Relaxed structures from a DFT study of interstitial H in amorphous In-Zn oxide (In:Zn = 1:2)

They can include metastable forms and reference structures, such as a clean host or a free molecule. Learned potentials proposed many of the starting structures, and made any amorphous part.

A periodic cell (HIn24O84Zn48, charge -1), relaxed in r2SCAN:
157
Lattice="12.4378 0 0 0 12.4378 0 0 0 12.4378" pbc="T T T"
O 12.413 2.051 0.019
Zn 4.497 7.556 0.042
In 2.239 2.333 0.126
In 12.347 12.269 0.147
O 2.023 0.204 0.217
In 11.48 8.31 0.273
O 10.241 12.205 0.406
O 6.55 0.852 0.708
O 4.55 10.75 0.898
Zn 8.412 1.579 0.993
Zn 10.285 5.463 1.148
O 7.656 10.127 1.146
O 8.472 4.72 1.441
O 3.751 3.016 1.48
Zn 5.862 2.954 1.463
Zn 6.34 11.53 1.54
O 9.883 7.42 1.558
Zn 2.818 11.611 1.575
O 1.658 5.939 1.654
Zn 7.027 6.013 1.743
Zn 11.801 2.613 1.805
Zn 1.818 7.992 1.81
In 3.69 5.314 1.969
O 4.328 7.492 2.023
O 10.074 1.885 2.082
O 12.368 8.38 2.15
Zn 4.016 9.411 2.283
O 12.266 12.015 2.306
O 11.238 4.457 2.434
O 5.663 4.82 2.353
O 2.132 9.961 2.415
Zn 10.223 12.219 2.439
O 7.404 2.444 2.601
O 1.154 2.627 2.629
In 8.558 8.937 2.618
Zn 0.121 10.179 2.954
O 10.058 10.301 3.03
In 9.149 3.533 3.121
O 7.21 7.426 3.088
O 2.959 0.386 3.21
Zn 0.979 0.713 3.336
In 0.743 4.835 3.316
Zn 11.099 7.419 3.28
H 8.851 0.087 3.416
O 6.03 12.078 3.378
In 3.217 2.54 3.588
Zn 5.404 7.727 3.761
O 2.839 4.679 3.856
Zn 6.5 1.455 3.964
Zn 4.261 11.649 3.986
O 4.748 9.573 4.104
Zn 6.057 4.572 4.277
O 5.157 2.813 4.429
O 12.33 6.476 4.414
O 9.634 7.905 4.403
O 8.049 4.828 4.503
Zn 9.139 0.72 4.909
Zn 8.171 6.759 4.856
O 12.117 9.731 4.857
O 9.807 2.587 4.965
O 2.652 7.729 5.042
O 5.286 6.29 5.057
O 0.462 0.725 5.164
Zn 0.797 8.158 5.206
In 9.927 9.882 5.166
Zn 6.637 11.4 5.166
O 0.252 3.947 5.256
Zn 3.329 5.947 5.333
O 7.717 9.854 5.292
Zn 11.661 2.198 5.365
O 7.318 0.781 5.642
O 2.865 2.09 5.757
Zn 12.366 11.435 5.814
In 3.646 9.418 5.919
O 4.614 11.642 5.91
O 10.234 11.901 5.918
Zn 2.545 0.243 6.118
Zn 8.452 3.783 6.072
O 1.993 10.815 6.1
In 11.798 5.594 6.325
Zn 4.692 2.925 6.367
In 1.611 3.446 6.828
O 6.274 4.187 6.783
O 7.726 7.097 6.794
O 3.374 4.679 6.855
Zn 5.985 6.136 6.888
O 0.03 7.506 6.933
O 9.981 4.895 7.099
O 12.006 2.372 7.319
In 7.435 9.205 7.263
O 9.771 9.48 7.322
Zn 7.202 1.033 7.59
O 5.222 9.623 7.642
O 8.388 2.697 7.658
O 2.656 8.615 7.716
O 5.095 1.517 7.792
O 12.201 11.506 7.842
O 0.714 5.098 8
Zn 11.299 8.505 8.037
O 7.649 11.508 7.977
In 9.875 11.604 7.983
In 4.776 11.808 8.007
Zn 8.831 6.153 8.155
In 1.633 10.416 8.217
In 10.317 3.086 8.295
Zn 1.371 7.063 8.289
O 2.691 12.28 8.358
Zn 3.743 5.392 8.646
O 5.303 6.697 8.638
In 0.248 0.945 8.678
O 1.801 2.467 8.764
In 6.642 3.6 8.756
O 10.342 1.054 9.139
Zn 3.69 2.119 9.123
O 10.233 7.151 9.087
In 4.117 8.388 9.155
O 0.336 9.116 9.329
O 7.502 8.827 9.399
O 4.631 3.87 9.478
O 7.71 5.231 9.605
O 7.051 1.746 9.651
Zn 0.893 4.002 9.662
O 2.623 6.636 9.71
Zn 7.095 10.771 9.746
Zn 9.415 8.789 9.757
O 9.973 10.68 9.906
O 11.336 3.926 9.975
O 5.306 11.586 10.082
Zn 6.602 7.092 10.167
Zn 11.846 10.667 10.183
Zn 8.799 1.091 10.345
O 2.854 10.248 10.276
Zn 11.069 5.921 10.352
O 0.515 12.317 10.438
Zn 2.562 12.246 10.64
O 3.745 1.433 10.988
O 5.161 8.505 10.967
Zn 1.477 9.157 11.133
O 7.795 12.007 11.051
In 5.88 1 11.206
O 1.845 4.025 11.338
Zn 4.645 4.244 11.345
Zn 4.529 10.33 11.448
Zn 10.96 2.781 11.499
O 12.358 6.831 11.505
O 9.085 2.533 11.72
In 7.997 4.436 11.707
O 9.754 5.65 11.737
O 9.65 8.791 11.727
In 1.88 6.087 11.788
O 6.203 3.331 11.961
O 6.969 6.481 12.115
O 12.394 10.106 12.051
In 9.026 10.765 12.107
O 3.955 5.675 12.305
Zn 8.667 7.281 12.307
O 2.45 8.08 12.37

A periodic cell (HIn24O84Zn48, charge -1), relaxed in HSE06:
157
Lattice="12.4378 0 0 0 12.4378 0 0 0 12.4378" pbc="T T T"
O 12.419 2.055 0.04
Zn 4.448 7.553 0.031
In 2.247 2.333 0.087
O 2.021 0.22 0.212
In 12.358 12.272 0.156
In 11.487 8.324 0.267
O 10.269 12.175 0.401
O 6.541 0.85 0.685
O 4.552 10.748 0.893
Zn 8.392 1.604 0.985
O 7.675 10.136 1.146
Zn 10.273 5.475 1.181
O 8.468 4.72 1.45
O 3.709 3.015 1.475
Zn 5.847 2.97 1.459
Zn 6.339 11.531 1.538
O 9.894 7.433 1.551
Zn 2.832 11.625 1.565
O 1.646 5.925 1.654
Zn 7.012 6.01 1.729
Zn 11.799 2.616 1.82
Zn 1.816 7.983 1.798
In 3.666 5.309 1.959
O 4.295 7.494 2.02
O 10.059 1.893 2.065
O 12.369 8.388 2.135
O 5.636 4.83 2.339
Zn 4.018 9.417 2.288
O 12.278 12.013 2.31
O 11.237 4.455 2.448
O 2.14 9.965 2.396
Zn 10.228 12.201 2.428
O 7.388 2.452 2.596
In 8.563 8.928 2.6
O 1.12 2.631 2.716
Zn 0.157 10.177 2.958
O 10.029 10.292 3.048
In 9.142 3.518 3.116
O 7.205 7.435 3.068
O 2.962 0.391 3.21
In 0.733 4.834 3.329
Zn 11.113 7.455 3.298
H 8.851 0.096 3.409
Zn 0.982 0.705 3.359
O 6.028 12.069 3.38
In 3.195 2.549 3.59
O 2.83 4.686 3.845
Zn 5.397 7.722 3.751
Zn 6.493 1.449 3.956
Zn 4.263 11.659 4.001
O 4.734 9.566 4.113
Zn 6.054 4.564 4.256
O 5.139 2.809 4.412
O 12.324 6.469 4.425
O 9.62 7.908 4.393
O 8.048 4.813 4.499
Zn 8.165 6.753 4.841
Zn 9.148 0.718 4.918
O 12.11 9.72 4.85
O 9.824 2.584 4.954
O 5.297 6.282 5.048
O 2.657 7.733 5.084
O 0.469 0.709 5.191
Zn 0.798 8.151 5.227
In 9.911 9.875 5.164
Zn 6.636 11.403 5.171
O 0.269 3.96 5.283
Zn 3.342 5.943 5.324
O 7.715 9.856 5.324
Zn 11.685 2.213 5.379
O 7.321 0.787 5.631
O 2.86 2.096 5.757
Zn 12.348 11.419 5.824
In 3.644 9.426 5.925
O 4.608 11.626 5.921
O 10.232 11.883 5.924
Zn 2.507 0.249 6.127
Zn 8.477 3.773 6.067
O 1.991 10.801 6.11
In 11.814 5.587 6.339
Zn 4.699 2.911 6.358
In 1.63 3.453 6.835
O 6.274 4.169 6.798
O 7.73 7.091 6.791
O 3.376 4.683 6.857
Zn 5.999 6.118 6.879
O 0.031 7.49 6.947
O 10.002 4.892 7.102
O 12.003 2.381 7.335
In 7.439 9.191 7.267
O 9.776 9.474 7.318
Zn 7.198 1.04 7.579
O 5.228 9.626 7.645
O 8.395 2.705 7.668
O 2.67 8.632 7.737
O 5.093 1.495 7.79
O 12.208 11.511 7.851
O 0.728 5.094 7.999
Zn 11.303 8.502 8.04
O 7.669 11.526 7.972
In 9.873 11.591 7.98
In 4.758 11.801 8.008
Zn 8.844 6.151 8.152
In 1.636 10.417 8.217
In 10.317 3.083 8.297
Zn 1.389 7.063 8.288
O 2.69 12.266 8.353
Zn 3.759 5.388 8.647
O 5.314 6.695 8.632
In 0.228 0.946 8.674
O 1.799 2.453 8.753
In 6.654 3.604 8.761
O 10.333 1.051 9.122
Zn 3.699 2.126 9.122
O 10.23 7.158 9.098
In 4.138 8.378 9.14
O 0.339 9.137 9.322
O 7.5 8.832 9.391
O 4.649 3.87 9.483
Zn 0.882 3.984 9.648
O 7.723 5.216 9.607
O 7.039 1.759 9.659
O 2.632 6.63 9.71
Zn 7.103 10.791 9.723
Zn 9.408 8.798 9.761
O 9.978 10.679 9.893
O 11.328 3.918 9.969
O 5.312 11.592 10.073
Zn 6.603 7.095 10.169
Zn 11.848 10.683 10.183
Zn 8.792 1.096 10.335
O 2.85 10.272 10.291
Zn 11.063 5.924 10.364
O 0.498 12.348 10.441
Zn 2.545 12.254 10.627
O 3.751 1.433 10.983
O 5.141 8.496 10.958
O 7.807 12.002 11.047
Zn 1.479 9.164 11.123
In 5.88 0.991 11.194
O 1.815 4.024 11.336
Zn 4.681 4.263 11.345
Zn 4.531 10.328 11.436
Zn 10.969 2.777 11.501
O 12.356 6.839 11.511
O 9.09 2.537 11.709
In 8.014 4.439 11.71
O 9.658 8.805 11.731
O 9.766 5.631 11.754
In 1.866 6.077 11.782
O 6.224 3.354 11.974
O 12.4 10.112 12.045
O 6.994 6.483 12.103
In 9.029 10.77 12.107
O 3.934 5.665 12.303
Zn 8.698 7.273 12.301
O 2.429 8.062 12.356

A periodic cell (HIn24O84Zn48, charge -1), relaxed in r2SCAN:
157
Lattice="12.4378 0 0 0 12.4378 0 0 0 12.4378" pbc="T T T"
Zn 4.468 7.544 0.023
O 12.377 2.036 0.056
In 2.228 2.329 0.123
In 12.384 12.256 0.119
O 2.053 0.216 0.203
In 11.519 8.308 0.218
O 10.267 12.191 0.359
O 6.531 0.878 0.717
O 4.609 10.759 0.871
Zn 8.407 1.571 1.017
O 7.648 10.094 1.022
Zn 10.272 5.51 1.166
Zn 5.865 2.945 1.461
O 3.743 3.007 1.48
O 8.477 4.729 1.464
O 9.882 7.493 1.543
Zn 6.386 11.527 1.506
Zn 2.904 11.643 1.533
O 1.639 5.902 1.63
Zn 7.016 6.022 1.725
Zn 11.736 2.507 1.841
Zn 1.861 7.951 1.803
In 3.676 5.283 1.952
O 4.281 7.473 2.013
O 12.403 8.402 2.1
Zn 4.097 9.414 2.231
O 10.028 1.692 2.276
O 5.66 4.813 2.34
O 2.227 9.966 2.344
O 12.316 11.964 2.269
O 11.181 4.359 2.389
Zn 10.303 12.175 2.365
O 7.422 2.431 2.621
O 1.127 2.597 2.631
In 8.492 9 2.588
Zn 0.357 10.176 2.919
In 9.143 3.546 3.14
O 7.176 7.448 3.059
O 2.982 0.387 3.192
O 9.52 10.7 3.227
Zn 0.998 0.681 3.321
In 0.702 4.812 3.27
Zn 11.101 7.523 3.26
O 6.045 12.05 3.35
In 3.199 2.542 3.585
Zn 5.374 7.708 3.749
O 2.813 4.674 3.837
Zn 6.449 1.436 3.936
Zn 4.258 11.628 3.983
O 4.739 9.557 4.087
Zn 6.044 4.59 4.266
O 9.577 8.029 4.308
O 5.151 2.823 4.425
O 12.222 6.424 4.351
O 8.04 4.877 4.49
O 12.006 9.72 4.651
Zn 8.155 6.827 4.821
O 9.859 2.674 4.989
O 2.561 7.722 4.984
O 0.442 0.653 5.141
O 5.25 6.29 5.054
O 0.288 3.913 5.221
Zn 0.685 8.141 5.208
In 9.813 9.945 5.204
Zn 6.599 11.372 5.169
Zn 9.13 0.948 5.324
Zn 3.281 5.957 5.306
O 7.62 9.808 5.34
Zn 11.722 2.174 5.359
O 7.277 0.77 5.605
O 2.854 2.08 5.741
Zn 12.322 11.347 5.798
In 3.607 9.383 5.875
O 1.994 10.814 5.937
O 4.639 11.625 5.895
O 10.194 11.95 5.926
Zn 2.472 0.24 6.063
Zn 8.389 3.886 6.104
In 11.767 5.485 6.286
Zn 4.693 2.926 6.362
In 1.64 3.449 6.826
O 6.297 4.205 6.778
O 3.402 4.681 6.834
O 7.728 7.092 6.775
Zn 5.972 6.16 6.878
O 0.028 7.32 6.89
H 12.364 9.611 6.958
O 9.942 4.878 7.109
O 12.01 2.399 7.315
In 7.389 9.195 7.302
O 9.682 9.508 7.352
Zn 7.122 1.02 7.618
O 8.384 2.635 7.584
O 2.636 8.586 7.669
O 5.193 9.625 7.658
O 5.072 1.498 7.781
O 12.128 11.673 7.849
Zn 11.377 8.554 7.903
O 0.726 5.033 7.998
In 1.462 10.342 8.042
O 7.679 11.569 7.988
In 9.887 11.647 8.025
In 4.676 11.775 7.996
Zn 8.852 6.201 8.152
Zn 1.375 6.99 8.246
In 10.3 3.075 8.287
O 2.589 12.182 8.29
Zn 3.767 5.409 8.627
O 5.306 6.731 8.627
In 0.3 0.997 8.699
O 1.85 2.472 8.758
In 6.678 3.632 8.752
O 10.302 7.186 9.012
Zn 3.732 2.154 9.137
O 10.331 1.114 9.202
In 4.067 8.416 9.158
O 7.522 8.856 9.428
O 0.381 9.105 9.429
O 4.667 3.896 9.467
O 7.748 5.245 9.598
O 7.056 1.798 9.668
Zn 0.887 3.994 9.659
O 2.618 6.622 9.688
Zn 9.471 8.816 9.668
Zn 7.099 10.813 9.726
O 10.001 10.714 9.924
O 11.318 3.937 9.966
O 5.316 11.617 10.049
Zn 6.591 7.137 10.172
Zn 11.885 10.674 10.181
Zn 11.045 5.94 10.323
O 2.937 10.236 10.294
Zn 8.791 1.131 10.385
O 0.538 12.338 10.448
Zn 2.576 12.209 10.593
O 3.752 1.422 10.966
O 5.165 8.48 10.959
Zn 1.522 9.17 11.113
O 7.783 12.04 11.06
In 5.879 1.006 11.201
O 1.825 3.999 11.335
Zn 4.683 4.261 11.335
Zn 4.585 10.329 11.425
Zn 10.975 2.783 11.474
O 12.343 6.766 11.515
In 8.015 4.453 11.719
O 9.751 5.675 11.741
O 9.696 8.778 11.657
O 9.102 2.542 11.805
In 1.868 6.067 11.764
O 6.223 3.349 11.973
In 9.061 10.757 12.023
O 6.981 6.487 12.118
O 12.426 10.12 12.059
O 3.943 5.659 12.293
Zn 8.668 7.325 12.278
O 2.445 8.051 12.352

A periodic cell (HIn24O84Zn48, charge -1), relaxed in HSE06:
157
Lattice="12.4378 0 0 0 12.4378 0 0 0 12.4378" pbc="T T T"
Zn 4.419 7.539 0.013
O 12.384 2.038 0.075
In 2.242 2.324 0.078
In 12.402 12.256 0.124
O 2.056 0.23 0.198
In 11.53 8.316 0.21
O 10.304 12.154 0.348
O 6.523 0.876 0.694
O 4.613 10.756 0.874
Zn 8.381 1.602 1.007
O 7.675 10.111 1.028
Zn 10.258 5.518 1.203
O 3.701 3.008 1.475
Zn 5.849 2.967 1.456
O 8.47 4.724 1.472
O 9.895 7.503 1.543
Zn 6.382 11.53 1.507
Zn 2.915 11.658 1.527
O 1.622 5.883 1.631
Zn 7.003 6.019 1.712
Zn 1.859 7.941 1.79
Zn 11.729 2.505 1.855
In 3.649 5.278 1.943
O 4.245 7.476 2.011
O 12.405 8.403 2.082
Zn 4.089 9.421 2.244
O 10.004 1.683 2.26
O 5.631 4.828 2.329
O 2.229 9.974 2.324
O 12.326 11.968 2.27
Zn 10.311 12.158 2.345
O 11.169 4.352 2.411
O 7.401 2.442 2.616
In 8.507 8.997 2.572
O 1.086 2.603 2.719
Zn 0.367 10.173 2.909
O 7.174 7.46 3.037
In 9.133 3.53 3.139
O 2.982 0.397 3.194
O 9.507 10.698 3.232
Zn 1 0.672 3.346
In 0.689 4.809 3.287
Zn 11.124 7.558 3.285
O 6.034 12.048 3.354
In 3.174 2.552 3.587
Zn 5.369 7.7 3.735
O 2.802 4.679 3.828
Zn 6.439 1.434 3.933
Zn 4.252 11.648 4.011
O 4.732 9.546 4.095
Zn 6.038 4.584 4.246
O 9.565 8.036 4.295
O 5.13 2.821 4.411
O 12.219 6.419 4.366
O 8.037 4.864 4.485
O 11.996 9.705 4.632
Zn 8.151 6.822 4.805
O 9.862 2.658 4.976
O 5.26 6.285 5.048
O 2.567 7.727 5.026
O 0.437 0.645 5.167
Zn 0.69 8.146 5.242
In 9.799 9.941 5.2
Zn 6.602 11.373 5.171
Zn 9.141 0.932 5.321
O 0.299 3.931 5.252
Zn 3.293 5.954 5.298
Zn 11.738 2.194 5.374
O 7.625 9.813 5.371
O 7.288 0.777 5.59
O 2.844 2.09 5.744
Zn 12.307 11.331 5.795
In 3.611 9.392 5.877
O 2.013 10.819 5.918
O 4.664 11.598 5.91
O 10.195 11.931 5.93
Zn 2.423 0.259 6.093
Zn 8.404 3.878 6.102
In 11.781 5.485 6.305
Zn 4.694 2.92 6.356
In 1.653 3.458 6.837
O 6.3 4.19 6.793
O 3.404 4.684 6.838
O 7.733 7.087 6.771
Zn 5.985 6.145 6.873
O 0.021 7.312 6.91
H 12.408 9.612 6.923
O 9.958 4.875 7.107
O 11.999 2.41 7.332
In 7.397 9.177 7.306
O 9.692 9.502 7.343
Zn 7.12 1.027 7.603
O 8.387 2.642 7.597
O 2.657 8.611 7.681
O 5.21 9.626 7.675
O 5.067 1.478 7.777
Zn 11.377 8.56 7.905
O 12.126 11.675 7.861
O 0.742 5.032 8
In 1.454 10.339 8.012
O 7.706 11.591 7.983
In 9.892 11.632 8.021
In 4.667 11.763 7.996
Zn 8.861 6.194 8.15
In 10.294 3.079 8.291
Zn 1.381 7.006 8.256
O 2.595 12.154 8.28
Zn 3.78 5.412 8.63
O 5.314 6.735 8.624
In 0.255 1.002 8.705
O 1.838 2.447 8.746
In 6.683 3.631 8.758
O 10.291 7.186 9.027
Zn 3.733 2.158 9.132
O 10.327 1.116 9.192
In 4.083 8.418 9.15
O 7.525 8.862 9.42
O 0.386 9.123 9.412
O 4.675 3.895 9.469
Zn 0.876 3.974 9.645
O 7.765 5.216 9.6
O 7.041 1.807 9.676
O 2.627 6.625 9.688
Zn 9.467 8.816 9.679
Zn 7.111 10.833 9.701
O 10.008 10.708 9.914
O 11.311 3.927 9.963
O 5.325 11.619 10.041
Zn 6.585 7.153 10.181
Zn 11.892 10.686 10.178
Zn 11.038 5.939 10.336
O 2.951 10.247 10.316
Zn 8.783 1.137 10.374
O 0.531 12.363 10.45
Zn 2.563 12.207 10.569
O 3.759 1.419 10.957
O 5.15 8.471 10.957
Zn 1.53 9.179 11.1
O 7.797 12.035 11.055
In 5.878 0.992 11.188
O 1.805 3.995 11.328
Zn 4.709 4.275 11.333
Zn 4.597 10.326 11.426
Zn 10.983 2.776 11.479
O 12.344 6.775 11.513
In 8.029 4.458 11.72
O 9.707 8.79 11.667
O 9.105 2.546 11.795
O 9.766 5.655 11.763
In 1.853 6.054 11.759
O 6.24 3.374 11.984
O 0.001 10.12 12.05
In 9.068 10.761 12.017
O 7.008 6.49 12.104
O 3.922 5.647 12.292
Zn 8.702 7.314 12.28
O 2.42 8.03 12.338

A periodic cell (HIn24O84Zn48, charge -1), relaxed in r2SCAN:
157
Lattice="12.4378 0 0 0 12.4378 0 0 0 12.4378" pbc="T T T"
Zn 8.71 7.253 0
O 12.421 2.017 0.068
In 2.252 2.334 0.102
Zn 4.529 7.57 0.064
In 12.398 12.232 0.156
O 2.061 0.199 0.273
In 11.537 8.278 0.287
O 10.301 12.126 0.392
O 6.498 0.884 0.683
O 4.596 10.742 0.873
Zn 8.354 1.628 0.98
O 7.698 10.138 1.138
Zn 10.34 5.474 1.218
Zn 5.845 2.93 1.462
O 3.735 3.015 1.483
O 8.508 4.711 1.475
Zn 6.369 11.538 1.455
O 1.694 5.943 1.646
Zn 2.963 11.668 1.619
O 10.003 7.397 1.687
Zn 11.807 2.603 1.833
Zn 7.059 5.994 1.807
Zn 1.874 7.98 1.845
In 3.722 5.324 1.981
O 4.427 7.497 2.046
O 10.047 1.848 2.095
O -0.001 8.467 2.133
Zn 4.13 9.416 2.314
O 12.266 11.99 2.335
O 5.685 4.788 2.366
O 2.265 9.991 2.448
Zn 10.264 12.334 2.352
O 11.253 4.403 2.476
O 7.414 2.412 2.615
O 1.122 2.6 2.738
In 8.621 9.015 2.652
Zn 0.377 10.214 2.942
In 9.162 3.519 3.14
O 3.004 0.403 3.246
O 7.33 7.383 3.183
Zn 1.021 0.679 3.348
In 0.753 4.88 3.332
O 5.999 12.13 3.288
Zn 11.164 7.682 3.462
In 3.194 2.564 3.603
O 9.064 11.733 3.685
Zn 5.492 7.746 3.814
O 2.855 4.699 3.855
Zn 6.481 1.489 4.004
O 4.855 9.599 4.141
Zn 4.347 11.672 4.089
Zn 6.042 4.546 4.303
O 0.053 6.583 4.356
O 5.134 2.804 4.459
O 8.027 4.737 4.535
O 11.811 9.681 4.584
Zn 7.137 11.341 4.602
Zn 8.093 6.682 4.908
O 2.702 7.733 4.942
Zn 9.199 0.781 5.043
O 9.902 2.568 4.952
O 5.329 6.277 5.075
In 9.791 10.145 5.062
O 0.555 0.597 5.221
O 10.018 7.107 5.178
O 0.189 4.011 5.276
Zn 3.342 5.977 5.327
Zn 0.864 8.323 5.307
O 7.696 9.684 5.284
Zn 11.775 2.182 5.38
O 7.304 0.667 5.59
O 2.8 2.225 5.766
H 9.958 7.762 5.897
In 3.599 9.389 5.883
Zn 12.3 11.316 5.858
O 3.954 11.604 5.949
O 1.552 10.225 6.032
Zn 2.379 0.347 6.103
Zn 8.517 3.759 6.1
O 10.326 11.981 6.06
In 11.669 5.719 6.202
Zn 4.628 2.96 6.393
O 6.23 4.158 6.822
In 1.571 3.576 6.857
O 3.36 4.772 6.892
Zn 5.968 6.112 6.93
O 7.698 7.085 6.852
O 0.037 7.54 6.936
O 9.983 4.819 7.156
O 9.784 9.44 7.199
O 12.059 2.291 7.33
In 7.426 9.222 7.296
Zn 7.17 0.953 7.546
O 8.398 2.604 7.622
O 5.215 9.698 7.622
O 2.727 8.507 7.724
O 5.035 1.446 7.756
O 0.626 5.125 8.036
O 12.156 11.418 7.95
O 7.716 11.476 7.987
In 4.626 11.798 7.963
Zn 11.28 8.505 8.055
In 9.903 11.586 8.071
Zn 8.836 6.109 8.169
In 1.576 10.259 8.164
O 2.459 12.224 8.168
In 10.36 3.007 8.296
Zn 1.359 7.004 8.305
In 0.43 0.87 8.629
Zn 3.767 5.404 8.697
O 5.345 6.693 8.695
O 1.845 2.515 8.761
In 6.698 3.58 8.76
Zn 3.714 2.171 9.13
O 10.236 7.123 9.093
O 10.332 1.035 9.209
In 4.161 8.384 9.163
O 7.51 8.833 9.429
O 0.339 9.03 9.372
O 4.681 3.87 9.495
O 7.021 1.71 9.621
O 7.743 5.197 9.639
Zn 0.871 4.004 9.68
O 2.631 6.621 9.747
Zn 7.06 10.786 9.729
Zn 9.409 8.705 9.832
O 9.997 10.591 9.943
O 11.323 3.885 10
O 5.267 11.598 10.033
Zn 6.638 7.096 10.216
O 2.855 10.262 10.242
Zn 11.895 10.663 10.171
Zn 8.762 1.09 10.345
Zn 11.08 5.887 10.368
O 0.549 12.335 10.469
Zn 2.55 12.197 10.731
O 3.712 1.394 10.957
O 5.182 8.517 10.98
Zn 1.509 9.123 11.129
O 7.772 11.993 11.064
In 5.849 0.991 11.175
O 1.835 4.019 11.351
Zn 4.733 4.301 11.35
Zn 4.537 10.332 11.424
Zn 10.978 2.697 11.486
O 12.386 6.803 11.507
O 9.088 2.509 11.741
In 8.045 4.442 11.735
O 9.793 5.654 11.794
In 1.91 6.083 11.798
O 9.678 8.741 11.794
O 6.244 3.338 11.97
O 0 10.092 12.041
In 9.05 10.736 12.055
O 7.003 6.486 12.161
O 3.99 5.687 12.317
O 2.492 8.089 12.395

A periodic cell (HIn24O84Zn48, charge -1), relaxed in HSE06:
157
Lattice="12.4378 0 0 0 12.4378 0 0 0 12.4378" pbc="T T T"
O 12.424 2.021 0.085
In 2.257 2.332 0.076
Zn 4.487 7.559 0.052
In 12.406 12.237 0.158
O 2.059 0.213 0.267
In 11.532 8.29 0.272
O 10.322 12.105 0.387
O 6.488 0.879 0.662
O 4.594 10.736 0.875
Zn 8.333 1.655 0.964
Zn 10.334 5.477 1.239
O 7.726 10.151 1.153
Zn 5.829 2.947 1.458
O 3.699 3.013 1.481
O 8.507 4.711 1.482
Zn 6.365 11.536 1.458
O 1.683 5.929 1.643
Zn 2.963 11.673 1.611
O 10.005 7.399 1.664
Zn 11.81 2.603 1.848
Zn 7.046 5.989 1.796
Zn 1.85 7.97 1.824
In 3.7 5.321 1.973
O 4.405 7.494 2.04
O 10.034 1.855 2.08
O 12.421 8.469 2.113
Zn 4.108 9.41 2.317
O 12.277 11.998 2.329
Zn 10.269 12.343 2.341
O 5.659 4.797 2.356
O 2.253 9.991 2.425
O 11.255 4.399 2.485
O 7.4 2.421 2.603
In 8.633 9.01 2.66
O 1.095 2.599 2.811
Zn 0.366 10.21 2.926
In 9.153 3.507 3.133
O 3.013 0.403 3.247
O 7.327 7.383 3.173
In 0.745 4.881 3.342
O 6.002 12.122 3.297
Zn 1.031 0.665 3.367
Zn 11.164 7.695 3.466
In 3.176 2.569 3.605
O 9.089 11.753 3.696
O 2.845 4.7 3.842
Zn 5.486 7.74 3.804
Zn 6.47 1.491 3.992
O 4.822 9.587 4.146
Zn 4.352 11.662 4.1
Zn 6.038 4.542 4.287
O 5.118 2.803 4.443
O 0.046 6.579 4.354
O 8.024 4.716 4.534
O 11.819 9.684 4.587
Zn 7.179 11.378 4.605
O 9.923 2.572 4.938
Zn 8.102 6.668 4.894
O 2.7 7.732 4.984
Zn 9.227 0.783 5.057
O 5.333 6.271 5.069
In 9.791 10.14 5.052
O 0.563 0.59 5.239
O 10.022 7.082 5.189
O 0.207 4.029 5.301
Zn 3.351 5.97 5.317
Zn 0.86 8.318 5.321
O 7.696 9.716 5.311
Zn 11.803 2.201 5.39
O 7.325 0.708 5.578
O 2.8 2.233 5.77
H 9.953 7.747 5.891
In 3.586 9.391 5.891
Zn 12.3 11.31 5.867
O 3.948 11.591 5.961
Zn 2.389 0.353 6.111
Zn 8.559 3.748 6.094
O 1.551 10.217 6.056
O 10.329 11.96 6.069
In 11.678 5.717 6.206
Zn 4.636 2.95 6.386
O 6.219 4.145 6.843
O 7.7 7.085 6.845
In 1.587 3.584 6.865
O 3.357 4.777 6.894
Zn 5.982 6.099 6.922
O 0.037 7.522 6.944
O 10.004 4.813 7.163
O 9.786 9.437 7.195
O 12.059 2.291 7.345
In 7.438 9.221 7.292
Zn 7.171 0.964 7.536
O 8.404 2.62 7.639
O 5.219 9.704 7.633
O 2.736 8.526 7.747
O 5.035 1.415 7.752
O 0.638 5.118 8.038
O 12.163 11.427 7.962
O 7.729 11.494 7.981
In 4.615 11.783 7.971
Zn 11.281 8.499 8.053
In 9.905 11.58 8.069
Zn 8.847 6.109 8.162
In 1.576 10.261 8.171
O 2.462 12.213 8.183
In 10.364 3 8.301
Zn 1.371 6.997 8.305
In 0.433 0.868 8.62
Zn 3.78 5.4 8.698
O 5.349 6.693 8.689
O 1.851 2.503 8.75
In 6.708 3.586 8.767
Zn 3.725 2.17 9.129
O 10.23 7.132 9.102
In 4.181 8.379 9.148
O 10.312 1.031 9.193
O 7.504 8.839 9.414
O 0.337 9.048 9.366
O 4.693 3.867 9.5
O 7.003 1.724 9.633
O 7.75 5.189 9.64
Zn 0.865 3.985 9.67
O 2.635 6.611 9.749
Zn 7.066 10.802 9.708
Zn 9.399 8.718 9.83
O 9.997 10.594 9.933
O 11.32 3.876 9.996
O 5.269 11.596 10.033
Zn 6.637 7.101 10.216
Zn 11.892 10.679 10.169
Zn 8.75 1.096 10.336
O 2.851 10.279 10.261
Zn 11.073 5.889 10.374
O 0.534 12.365 10.47
Zn 2.534 12.207 10.719
O 3.721 1.396 10.956
O 5.164 8.506 10.971
Zn 1.507 9.128 11.121
O 7.781 11.984 11.061
In 5.847 0.972 11.166
O 1.813 4.013 11.352
Zn 4.752 4.304 11.352
Zn 4.533 10.323 11.422
Zn 10.982 2.693 11.488
O 12.383 6.809 11.512
O 9.087 2.516 11.73
In 8.055 4.45 11.736
O 9.801 5.635 11.803
In 1.897 6.071 11.791
O 9.677 8.757 11.791
O 6.263 3.364 11.988
O 0.001 10.098 12.034
In 9.051 10.742 12.059
O 7.025 6.489 12.152
O 3.969 5.671 12.316
Zn 8.736 7.246 12.435
O 2.471 8.069 12.382
